Relaxed structures: Pna21 MgSiN2(010) on F-43m BN(100)

1 cell of MgSiN2(010) on 4 of BN(100), with [001] along [01-1]; the film is strained by +2.7% and −2.9% in the plane and +0.6% along its normal. The learned potential PET-MAD placed the film on the substrate, for up to three pairs of terminations. DFT then relaxed up to 6 Å on each side of the interface, with the rest of the substrate held and the rest of the film rigid, and the same atoms of each slab alone.

The interface (32 B, 12 Mg, 56 N and 12 Si atoms), relaxed in r2SCAN+rVV10:
112
Lattice="0 5.1061 0 -5.1061 0 0 0 0 46.08" pbc="T T F"
B -0.003 0.002 6.656
B -2.556 2.555 6.656
N -2.554 1.286 7.037
N -0.001 1.27 7.04
N -2.554 3.823 7.04
N -0.001 3.839 7.037
B -3.83 1.277 7.944
B -1.276 1.277 7.945
B -3.829 3.831 7.945
B -1.277 3.83 7.944
N -3.817 0 8.852
N -1.289 0 8.851
N -3.842 2.553 8.851
N -1.264 2.553 8.852
B -2.552 0.001 9.759
B 0 0 9.758
B -5.105 2.554 9.759
B -2.553 2.553 9.758
N -2.553 1.276 10.648
N 0 1.276 10.648
N -2.553 3.83 10.648
N 0 3.83 10.648
B -3.83 1.276 11.551
B -1.276 1.276 11.551
B -3.83 3.83 11.551
B -1.276 3.83 11.551
N -3.83 0 12.453
N -1.276 0 12.453
N -3.83 2.553 12.453
N -1.276 2.553 12.453
B -2.553 0 13.356
B 0 0 13.356
B -2.553 2.553 13.356
B 0 2.553 13.356
N -2.553 1.276 14.259
N 0 1.276 14.259
N -2.553 3.83 14.259
N 0 3.83 14.259
B -3.83 1.276 15.161
B -1.276 1.276 15.161
B -3.83 3.83 15.161
B -1.276 3.83 15.161
N -3.83 0 16.064
N -1.276 0 16.064
N -3.83 2.553 16.064
N -1.276 2.553 16.064
B -0.011 0.001 16.961
B -2.541 2.555 16.968
B -0.011 2.551 16.965
B -2.541 5.104 16.966
N -2.536 1.273 17.879
N -0.012 1.261 17.866
N -2.537 3.834 17.867
N -0.017 3.846 17.855
B -3.824 1.297 18.735
B -3.841 3.818 18.713
B -1.275 1.272 18.821
B -1.264 3.791 18.809
N -3.81 0.012 19.629
N -3.853 2.601 19.568
N -1.237 2.549 19.72
N -1.277 5.079 19.819
B -5.046 2.368 20.323
B -2.592 4.93 20.404
Si -4.809 0.044 21.269
Mg -2.753 2.433 21.329
N -4.793 1.707 21.549
N -3.04 4.567 21.718
N -0.485 4.501 22.747
Si -2.094 5.028 23.113
Mg -0.364 2.484 23.189
N -2.23 1.647 23.304
N -2.696 4.206 24.512
Mg -4.618 4.991 24.64
Si -2.836 2.457 24.708
N -4.497 2.001 24.926
N -1.944 2.006 26.14
Si -0.281 2.478 26.343
Mg -2.063 4.989 26.338
N -0.152 4.224 26.526
N -4.786 1.671 27.753
Mg -2.877 2.437 27.942
Si -4.661 5.032 27.949
N -2.997 4.561 28.146
N -0.444 4.561 29.375
Mg -0.324 2.436 29.579
Si -2.107 5.032 29.573
N -2.233 1.671 29.769
N -2.705 4.224 30.995
Si -2.83 2.478 31.191
Mg -4.614 4.99 31.184
N -4.494 2.008 31.389
N -1.941 2.008 32.618
Si -0.277 2.478 32.816
Mg -2.061 4.99 32.822
N -0.152 4.224 33.011
N -4.786 1.671 34.238
Mg -2.877 2.437 34.427
Si -4.661 5.032 34.433
N -2.999 4.563 34.633
N -0.442 4.568 35.863
Mg -0.328 2.438 36.033
Si -2.108 5.032 36.061
N -2.245 1.673 36.245
N -2.71 4.223 37.484
Si -2.829 2.481 37.68
Mg -4.602 5.028 37.697
N -4.487 1.993 37.865
Si -0.426 2.717 39
N -1.931 1.966 39.072
Mg -2.013 5.043 39.32
N -0.165 4.261 39.462

The strained slab of Pna21 MgSiN2(010) alone (12 Mg, 24 N and 12 Si atoms), relaxed in r2SCAN+rVV10:
48
Lattice="0 5.1061 0 -5.1061 0 0 0 0 32" pbc="T T F"
N -4.763 1.708 6.921
Mg -2.916 2.49 7.064
N -2.998 4.519 7.314
Si -4.502 0.165 7.386
N -0.443 4.547 8.52
Mg -0.327 2.476 8.685
Si -2.099 5.036 8.705
N -2.219 1.673 8.9
N -2.681 4.228 10.143
Si -2.821 2.48 10.322
Mg -4.599 4.991 10.351
N -4.487 2.014 10.519
N -1.933 2.009 11.751
Si -0.27 2.477 11.947
Mg -2.049 4.995 11.965
N -0.145 4.221 12.143
N -4.779 1.667 13.37
Mg -2.87 2.434 13.559
Si -4.654 5.029 13.566
N -2.99 4.558 13.763
N -0.437 4.558 14.992
Mg -0.317 2.433 15.196
Si -2.1 5.029 15.19
N -2.225 1.668 15.386
N -2.698 4.221 16.612
Si -2.823 2.475 16.808
Mg -4.607 4.987 16.801
N -4.487 2.005 17.005
N -1.934 2.005 18.235
Si -0.27 2.475 18.432
Mg -2.054 4.987 18.439
N -0.145 4.221 18.628
N -4.779 1.667 19.854
Mg -2.87 2.434 20.044
Si -4.654 5.029 20.05
N -2.991 4.56 20.25
N -0.435 4.565 21.48
Mg -0.321 2.435 21.649
Si -2.101 5.029 21.678
N -2.238 1.67 21.861
N -2.703 4.22 23.101
Si -2.822 2.478 23.297
Mg -4.595 5.025 23.314
N -4.48 1.99 23.482
Si -0.419 2.714 24.617
N -1.924 1.964 24.689
Mg -2.006 5.04 24.937
N -0.158 4.258 25.079

The interface (32 B, 12 Mg, 56 N and 12 Si atoms), relaxed in r2SCAN+rVV10:
112
Lattice="0 5.1061 0 -5.1061 0 0 0 0 46.08" pbc="T T F"
B -0.003 0.002 6.629
B -2.556 2.555 6.629
N -2.554 1.286 7.01
N -0.001 1.27 7.013
N -2.554 3.823 7.013
N -0.001 3.839 7.01
B -3.83 1.277 7.917
B -1.276 1.277 7.918
B -3.829 3.831 7.918
B -1.277 3.83 7.917
N -3.817 0 8.825
N -1.289 0 8.825
N -3.842 2.553 8.825
N -1.264 2.553 8.825
B -2.552 0.001 9.732
B 0 0 9.732
B -5.105 2.554 9.732
B -2.553 2.553 9.732
N -2.553 1.276 10.621
N 0 1.276 10.621
N -2.553 3.83 10.621
N 0 3.83 10.621
B -3.83 1.276 11.524
B -1.276 1.276 11.524
B -3.83 3.83 11.524
B -1.276 3.83 11.524
N -3.83 0 12.427
N -1.276 0 12.427
N -3.83 2.553 12.427
N -1.276 2.553 12.427
B -2.553 0 13.329
B 0 0 13.329
B -2.553 2.553 13.329
B 0 2.553 13.329
N -2.553 1.276 14.232
N 0 1.276 14.232
N -2.553 3.83 14.232
N 0 3.83 14.232
B -3.83 1.276 15.135
B -1.276 1.276 15.135
B -3.83 3.83 15.135
B -1.276 3.83 15.135
N -3.83 0 16.037
N -1.276 0 16.037
N -3.83 2.553 16.037
N -1.276 2.553 16.037
B -2.548 0.001 16.938
B -0.003 0.004 16.942
B -2.554 2.551 16.935
B 0 2.55 16.94
N -2.551 1.289 17.828
N 0 1.282 17.84
N -2.55 3.816 17.838
N -0.003 3.827 17.852
B -3.819 1.252 18.733
B -1.285 1.263 18.745
B -3.828 3.844 18.735
B -1.277 3.836 18.76
N -3.82 0.021 19.648
N -1.321 0.028 19.593
N -3.831 2.548 19.626
N -1.267 2.523 19.751
B -2.555 4.955 20.3
B -5.077 2.46 20.379
Si -2.83 2.682 21.277
Mg -0.222 4.74 21.306
N -2.437 4.297 21.546
N -4.69 2.509 21.74
N -2.164 1.951 22.745
Si -0.467 1.914 23.112
Mg -2.972 0.145 23.155
N -5.043 0.279 23.301
N -0.003 2.814 24.513
Mg -2.954 2.68 24.651
Si -0.445 4.485 24.701
N -2.186 4.587 24.916
N -4.746 5.074 26.126
Si -3.004 0.09 26.324
Mg -0.411 1.876 26.322
N -2.534 1.757 26.514
N -2.535 4.31 27.743
Si -3.005 2.646 27.941
Mg -0.41 4.429 27.948
N -4.751 2.52 28.137
N -2.197 2.048 29.363
Mg -2.964 0.14 29.552
Si -0.452 1.923 29.559
N -5.087 0.259 29.757
N -5.087 2.812 30.986
Mg -2.963 2.693 31.19
Si -0.452 4.476 31.184
N -2.198 4.601 31.379
N -4.751 5.074 32.606
Si -3.005 0.093 32.801
Mg -0.411 1.876 32.795
N -2.534 1.757 32.999
N -2.535 4.31 34.228
Si -3.005 2.646 34.426
Mg -0.41 4.429 34.432
N -4.747 2.52 34.624
N -2.196 2.06 35.852
Mg -2.96 0.152 35.998
Si -0.455 1.925 36.045
N -5.087 0.258 36.226
N -5.09 2.804 37.479
Mg -2.974 2.742 37.72
Si -0.424 4.466 37.659
N -2.169 4.585 37.839
Si -3.074 0.352 38.98
N -4.71 5.095 39.043
Mg -0.482 1.838 39.301
N -2.5 1.792 39.484

The strained slab of Pna21 MgSiN2(010) alone (12 Mg, 24 N and 12 Si atoms), relaxed in r2SCAN+rVV10:
48
Lattice="0 5.1061 0 -5.1061 0 0 0 0 32" pbc="T T F"
N -2.489 4.352 6.878
Mg -0.469 4.403 7.055
N -4.704 2.554 7.322
Si -3.067 2.91 7.381
N -2.16 2.032 8.522
Mg -2.965 0.191 8.642
Si -0.414 1.918 8.704
N -5.077 0.254 8.883
N -5.08 2.811 10.142
Si -0.443 4.481 10.318
Mg -2.952 2.708 10.362
N -2.189 4.615 10.511
N -4.739 5.078 11.743
Si -2.995 0.096 11.937
Mg -0.404 1.876 11.944
N -2.525 1.761 12.143
N -2.525 4.314 13.372
Si -2.996 2.651 13.569
Mg -0.401 4.434 13.576
N -4.741 2.525 13.765
N -2.188 2.053 14.992
Mg -2.954 0.144 15.181
Si -0.443 1.928 15.187
N -5.078 0.264 15.385
N -5.078 2.817 16.614
Mg -2.954 2.697 16.818
Si -0.443 4.481 16.812
N -2.188 4.606 17.007
N -4.741 5.078 18.234
Si -2.996 0.098 18.429
Mg -0.401 1.881 18.423
N -2.525 1.761 18.627
N -2.525 4.314 19.856
Si -2.996 2.651 20.054
Mg -0.401 4.434 20.061
N -4.738 2.525 20.252
N -2.187 2.065 21.48
Mg -2.95 0.157 21.626
Si -0.445 1.929 21.673
N -5.077 0.262 21.855
N -5.081 2.808 23.107
Mg -2.965 2.746 23.348
Si -0.414 4.471 23.287
N -2.16 4.589 23.467
Si -3.065 0.356 24.608
N -4.701 5.1 24.671
Mg -0.472 1.843 24.93
N -2.49 1.796 25.112
